Relaxed structures: Fd-3m ZnAl2O4(100) on Fm-3m MgO(100)

1 cell of ZnAl2O4(100) on 4 of MgO(100), with [01-1] along [011]; the film is strained by +3.8% and +3.8% in the plane and −3.7% along its normal. The learned potential PET-MAD placed the film on the substrate, for up to three pairs of terminations. DFT then relaxed up to 6 Å on each side of the interface, with the rest of the substrate held and the rest of the film rigid, and the same atoms of each slab alone.

The interface (18 Al, 36 Mg, 72 O and 9 Zn atoms), relaxed in r2SCAN+rVV10:
135
Lattice="5.9181 0 0 0 5.9181 0 0 0 50.4" pbc="T T F"
Mg 2.956 0 6.828
Mg 5.915 0 6.828
O 1.477 1.479 6.812
O 4.436 1.479 6.812
Mg 2.956 2.959 6.828
Mg 5.915 2.959 6.828
O 1.477 4.438 6.812
O 4.436 4.438 6.812
O 2.956 -0.001 8.935
O 5.915 -0.001 8.935
Mg 1.477 1.479 8.916
Mg 4.436 1.479 8.916
O 2.956 2.958 8.935
O 5.915 2.958 8.935
Mg 1.477 4.438 8.916
Mg 4.436 4.438 8.916
Mg 2.957 0 11.01
Mg 5.916 0 11.01
O 1.478 1.479 11.028
O 4.437 1.479 11.028
Mg 2.957 2.959 11.01
Mg 5.916 2.959 11.01
O 1.478 4.438 11.028
O 4.437 4.438 11.028
O 0 0 13.11
O 2.959 0 13.11
Mg 1.48 1.48 13.11
Mg 4.439 1.48 13.11
O 0 2.959 13.11
O 2.959 2.959 13.11
Mg 1.48 4.439 13.11
Mg 4.439 4.439 13.11
Mg 0 0 15.203
Mg 2.959 0 15.203
O 1.48 1.48 15.203
O 4.439 1.48 15.203
Mg 0 2.959 15.203
Mg 2.959 2.959 15.203
O 1.48 4.439 15.203
O 4.439 4.439 15.203
O 0 0 17.295
O 2.959 0 17.295
Mg 1.48 1.48 17.295
Mg 4.439 1.48 17.295
O 0 2.959 17.295
O 2.959 2.959 17.295
Mg 1.48 4.439 17.295
Mg 4.439 4.439 17.295
Mg 2.96 0 19.397
Mg 5.917 0 19.397
O 1.48 1.482 19.398
O 4.439 1.48 19.411
Mg 2.962 2.957 19.395
Mg 5.915 2.957 19.395
O 1.48 4.434 19.377
O 4.439 4.436 19.397
Mg 1.48 4.424 21.417
Mg 1.48 1.499 21.523
Mg 4.439 1.486 21.505
O 0.015 2.979 21.52
O 2.944 2.979 21.52
Mg 4.439 4.424 21.528
O 0.025 5.893 21.493
O 2.935 5.893 21.493
O 1.48 1.481 23.547
Mg 2.983 0.032 23.567
Mg 5.895 0.032 23.567
O 4.439 1.425 23.561
O 4.439 4.463 23.571
Mg 3.042 2.878 23.745
Mg 5.837 2.878 23.746
O 1.48 4.607 24.088
O 0.073 2.983 25.754
O 2.889 2.984 25.753
Al 1.481 3.919 25.759
Zn 4.44 3.152 26.708
O 1.481 4.875 27.378
O 1.482 1.321 27.843
O 4.44 1.419 27.83
O 4.442 4.895 27.776
Al 0.034 0.231 27.861
Al 2.929 0.229 27.861
Zn 1.482 3.095 28.571
O 3.169 0.142 29.676
O 5.712 0.144 29.676
Al 4.439 1.67 29.682
O 3.15 3.149 29.717
O 5.731 3.144 29.718
Al 4.443 4.604 29.667
Zn 1.482 0.184 30.677
O 4.425 1.857 31.54
O 4.456 4.423 31.538
Al 0.001 3.141 31.611
Al 2.961 3.141 31.61
O 1.466 1.858 31.682
O 1.497 4.424 31.682
Zn 4.44 0.181 32.581
O 2.763 3.125 33.48
O 0.197 3.157 33.48
O 0.197 0.198 33.623
O 2.763 0.165 33.623
Al 1.482 1.661 33.552
Al 1.48 4.619 33.552
Zn 4.439 3.141 34.522
O 1.497 1.464 35.421
O 1.466 4.816 35.422
Al 0.002 0.182 35.492
Al 2.96 0.182 35.493
O 4.456 1.465 35.565
O 4.425 4.817 35.564
Zn 1.481 3.14 36.463
O 3.156 0.198 37.362
O 5.722 0.166 37.362
Al 4.439 1.66 37.434
Al 4.441 4.62 37.434
O 5.722 3.124 37.505
O 3.156 3.157 37.505
Zn 1.481 0.173 38.367
O 4.435 1.855 39.315
O 4.443 4.428 39.319
O 1.487 1.857 39.381
Al 5.912 3.127 39.385
Al 2.973 3.153 39.386
O 1.451 4.411 39.387
Zn 4.326 0.195 40.343
Al 1.533 1.63 41.204
Al 1.475 4.618 41.221
O 2.623 0.135 41.304
O 0.266 3.105 41.253
O 2.735 3.151 41.278
O 0.204 0.215 41.535
Zn 4.49 3.115 42.605
Al 5.056 0.122 43.035
O 4.188 1.483 43.356
O 5.163 4.496 43.606

The strained slab of Fd-3m ZnAl2O4(100) alone (18 Al, 36 O and 9 Zn atoms), relaxed in r2SCAN+rVV10:
63
Lattice="5.9181 0 0 0 5.9181 0 0 0 32" pbc="T T F"
O 3.1 3.908 6.934
O 0.191 2.884 7.17
Al 1.543 3.775 7.465
Zn 4.468 3.17 7.915
O 1.45 4.791 9.001
O 1.532 1.289 9.214
O 4.436 1.418 9.24
Al 2.969 0.144 9.296
Al 0.037 0.206 9.322
O 4.481 4.86 9.273
Zn 1.471 2.997 10.161
O 3.178 0.13 11.13
O 5.725 0.167 11.14
Al 4.431 1.652 11.132
Al 4.459 4.588 11.135
O 3.156 3.119 11.2
O 5.728 3.113 11.206
Zn 1.496 0.158 12.147
O 4.43 1.833 13.013
O 4.461 4.4 13.012
Al 0.005 3.117 13.084
Al 2.965 3.117 13.084
O 1.471 1.835 13.155
O 1.502 4.4 13.156
Zn 4.444 0.157 14.055
Al 1.486 1.637 15.025
O 0.202 3.133 14.954
O 2.767 3.101 14.954
Al 1.485 4.595 15.026
O 2.768 0.141 15.097
O 0.201 0.174 15.097
Zn 4.443 3.117 15.996
O 1.502 1.441 16.894
O 1.47 4.792 16.896
Al 0.006 0.158 16.966
Al 2.965 0.158 16.966
O 4.461 1.441 17.038
O 4.43 4.794 17.038
Zn 1.485 3.116 17.937
O 5.727 0.142 18.836
O 3.161 0.174 18.836
Al 4.444 1.636 18.908
Al 4.445 4.596 18.907
O 3.16 3.133 18.979
O 5.727 3.1 18.979
Zn 1.486 0.149 19.841
O 4.44 1.832 20.788
O 4.448 4.404 20.793
O 1.492 1.833 20.854
Al 2.977 3.129 20.859
Al 5.916 3.103 20.858
O 1.456 4.387 20.86
Zn 4.33 0.171 21.817
Al 1.538 1.606 22.678
O 0.271 3.081 22.726
Al 1.479 4.594 22.695
O 2.628 0.111 22.778
O 2.739 3.127 22.752
O 0.208 0.192 23.008
Zn 4.495 3.091 24.078
Al 5.061 0.098 24.508
O 4.192 1.459 24.83
O 5.168 4.473 25.08

The interface (18 Al, 36 Mg, 72 O and 9 Zn atoms), relaxed in r2SCAN+rVV10:
135
Lattice="5.9181 0 0 0 5.9181 0 0 0 50.4" pbc="T T F"
Mg 2.956 0 6.812
Mg 5.915 0 6.812
O 1.477 1.479 6.796
O 4.436 1.479 6.796
Mg 2.956 2.959 6.812
Mg 5.915 2.959 6.812
O 1.477 4.438 6.796
O 4.436 4.438 6.796
O 2.956 -0.001 8.919
O 5.915 -0.001 8.919
Mg 1.477 1.479 8.9
Mg 4.436 1.479 8.9
O 2.956 2.958 8.919
O 5.915 2.958 8.919
Mg 1.477 4.438 8.9
Mg 4.436 4.438 8.9
Mg 2.957 0 10.995
Mg 5.916 0 10.995
O 1.478 1.479 11.012
O 4.437 1.479 11.012
Mg 2.957 2.959 10.995
Mg 5.916 2.959 10.995
O 1.478 4.438 11.012
O 4.437 4.438 11.012
O 0 0 13.095
O 2.959 0 13.095
Mg 1.48 1.48 13.095
Mg 4.439 1.48 13.095
O 0 2.959 13.095
O 2.959 2.959 13.095
Mg 1.48 4.439 13.095
Mg 4.439 4.439 13.095
Mg 0 0 15.187
Mg 2.959 0 15.187
O 1.48 1.48 15.187
O 4.439 1.48 15.187
Mg 0 2.959 15.187
Mg 2.959 2.959 15.187
O 1.48 4.439 15.187
O 4.439 4.439 15.187
O 0 0 17.28
O 2.959 0 17.28
Mg 1.48 1.48 17.28
Mg 4.439 1.48 17.28
O 0 2.959 17.28
O 2.959 2.959 17.28
Mg 1.48 4.439 17.28
Mg 4.439 4.439 17.28
Mg 0 0 19.389
Mg 2.959 0 19.373
O 1.478 1.479 19.382
O 4.44 1.479 19.372
Mg 0 2.96 19.373
Mg 2.959 2.96 19.384
O 1.478 4.44 19.39
O 4.439 4.44 19.381
Mg 4.433 1.486 21.442
O 2.972 0.013 21.477
O 5.904 0.013 21.503
Mg 1.485 1.487 21.498
O 2.971 2.948 21.477
O 5.904 2.948 21.48
Mg 1.487 4.432 21.482
Mg 4.431 4.432 21.5
O 1.485 1.486 23.55
Mg 0.043 3.006 23.499
Mg 2.916 5.878 23.493
O 1.484 4.438 23.594
O 4.429 4.434 23.562
Mg 0.043 5.874 23.716
Mg 2.908 3.001 23.84
O 4.429 1.489 23.862
O 5.738 0.261 25.694
Al 4.488 1.456 25.714
O 3.186 2.619 25.864
Zn 1.076 0.011 26.996
O 4.672 1.685 27.634
Al 3.13 3.008 27.618
O 1.578 4.246 27.8
O 4.624 4.151 27.787
O 1.541 1.707 27.856
Al 0.076 2.98 27.983
Zn 4.603 5.87 28.665
O 2.918 2.966 29.588
Al 1.679 1.498 29.708
Al 1.681 4.448 29.712
O 0.384 0.009 29.76
O 2.945 0.012 29.753
O 0.39 2.976 29.757
Zn 4.56 2.979 30.677
Al 0.191 0.016 31.64
Al 3.149 0.016 31.641
O 1.686 1.298 31.568
O 1.655 4.65 31.57
O 4.646 1.299 31.712
O 4.614 4.652 31.712
Zn 1.67 2.974 32.611
O 3.346 0.032 33.51
O 5.911 0 33.51
Al 4.629 1.494 33.582
Al 4.63 4.453 33.582
O 3.345 2.991 33.653
O 5.912 2.958 33.653
Zn 1.669 0.016 34.552
O 4.614 1.691 35.452
Al 0.19 2.975 35.523
Al 3.15 2.975 35.522
O 4.645 4.258 35.451
O 1.655 1.692 35.594
O 1.687 4.258 35.594
Zn 4.629 0.015 36.493
O 0.387 2.991 37.392
O 2.952 2.959 37.392
O 0.386 0.032 37.535
Al 1.671 1.494 37.464
Al 1.669 4.453 37.464
O 2.953 5.917 37.535
Zn 4.629 3.055 38.434
O 1.654 1.298 39.333
O 4.66 1.299 39.346
O 1.66 4.658 39.349
Al 0.197 0.006 39.402
Al 3.153 0.01 39.402
O 4.635 4.694 39.533
Zn 1.517 2.984 40.373
Al 4.64 1.604 41.119
O 3.364 0.156 41.245
O 3.274 2.872 41.335
O 0.01 0.128 41.362
O 5.772 3.009 41.382
Al 4.64 4.531 41.528
Zn 1.706 0.582 42.287
Al 3.009 3.071 43.104
O 4.025 4.411 43.23
O 2.108 1.771 43.647

The strained slab of Fd-3m ZnAl2O4(100) alone (18 Al, 36 O and 9 Zn atoms), relaxed in r2SCAN+rVV10:
63
Lattice="5.9181 0 0 0 5.9181 0 0 0 32" pbc="T T F"
O 5.796 0.448 6.917
O 3.199 2.432 7.322
Al 4.513 1.385 7.434
Zn 1.062 0.048 8.274
Al 3.062 3.001 9.03
O 4.711 1.632 9.214
O 4.59 4.129 9.177
O 1.544 4.285 9.202
O 1.516 1.714 9.303
Al 0.07 2.993 9.433
Zn 4.606 5.794 10.182
O 2.895 2.988 11.016
Al 1.662 1.507 11.15
O 0.377 0.011 11.221
O 2.93 0.015 11.205
O 0.376 3.009 11.204
Al 1.665 4.468 11.153
Zn 4.537 2.983 12.121
O 1.673 1.307 13.018
O 1.642 4.659 13.019
Al 0.178 0.025 13.089
Al 3.136 0.025 13.09
O 4.633 1.308 13.161
O 4.601 4.66 13.161
Zn 1.657 2.983 14.06
O 3.333 0.041 14.959
O 5.898 0.009 14.959
Al 4.616 1.503 15.031
Al 4.617 4.462 15.031
O 3.332 2.999 15.102
O 5.899 2.967 15.102
Zn 1.656 0.024 16.002
O 4.601 1.7 16.901
O 4.632 4.266 16.9
O 1.642 1.701 17.043
Al 0.177 2.984 16.972
Al 3.137 2.984 16.971
O 1.674 4.267 17.044
Zn 4.616 0.023 17.942
O 0.373 3 18.841
O 2.939 2.968 18.841
Al 1.658 1.503 18.913
Al 1.656 4.462 18.913
O 0.373 0.04 18.984
O 2.94 0.008 18.984
Zn 4.616 3.064 19.883
O 1.641 1.306 20.782
O 4.647 1.308 20.795
O 1.647 4.667 20.798
Al 0.184 0.015 20.852
Al 3.14 0.019 20.851
O 4.622 4.703 20.983
Zn 1.504 2.992 21.822
Al 4.627 1.613 22.569
O 3.351 0.164 22.695
O 5.916 0.136 22.811
O 3.261 2.881 22.784
O 5.759 3.017 22.831
Al 4.627 4.54 22.977
Zn 1.693 0.591 23.736
Al 2.995 3.08 24.553
O 4.012 4.42 24.679
O 2.095 1.78 25.096
